Relaxed surfaces of NbTe2 (C2/m)

Miller indices refer to the conventional cell with roughly a = 14.7 Å, b = 3.7 Å, c = 9.4 Å, beta = 109.5°. A slab's termination, or an adsorbate's site, needn't be the most stable one. Unless it was free, the lattice is the bulk crystal's, which may come from another functional.

A (20-1) slab (6 Nb and 12 Te atoms), relaxed in r2SCAN:
18
Lattice="3.6925 0 0 1.8463 9.7847 0 0 0 25.6841" pbc="T T F"
Te 1.846 0.97 7.396
Te 3.693 4.075 7.476
Te 1.846 7.43 7.978
Nb 3.693 0.26 9.327
Nb 1.846 3.056 9.406
Nb 3.693 5.851 9.49
Te 3.693 8.465 10.812
Te 3.693 2.052 11.31
Te 1.846 5.134 11.401
Te 1.846 7.722 14.283
Te 1.846 1.02 14.374
Te 3.693 4.391 14.872
Nb 3.693 7.005 16.194
Nb 3.693 0.015 16.278
Nb 1.846 2.811 16.357
Te 1.846 5.426 17.706
Te 3.693 8.781 18.208
Te 3.693 2.102 18.288
